Relaxed crystal structures

Mg5ZnN4 (Pmmn), relaxed in r2SCAN:
{"group": "Pmmn", "origin": 2, "cell": {"a": 6.704, "b": 7.053, "c": 5.134}, "sites": [["Mg", "2a", 0.25, 0.25, 0.2218], ["Mg", "8g", 0.0025, 0.0497, 0.7488], ["Zn", "2b", 0.25, 0.75, 0.7751], ["N", "4e", 0.25, 0.0013, 0.0022], ["N", "4f", 0.0007, 0.25, 0.4514]]}

Mg3ZnTe4 (Pmn21), relaxed in r2SCAN:
{"group": "Pmn2_1", "cell": {"a": 9.023, "b": 7.811, "c": 7.376}, "sites": [["Zn", "2a", 0, 0.8318, 0], ["Mg", "2a", 0, 0.1618, 0.4982], ["Mg", "4b", 0.2487, 0.3316, -0.0002], ["Te", "2a", 0, 0.8289, 0.3608], ["Te", "2a", 0, 0.1524, 0.8785], ["Te", "4b", 0.2584, 0.3285, 0.3796]]}
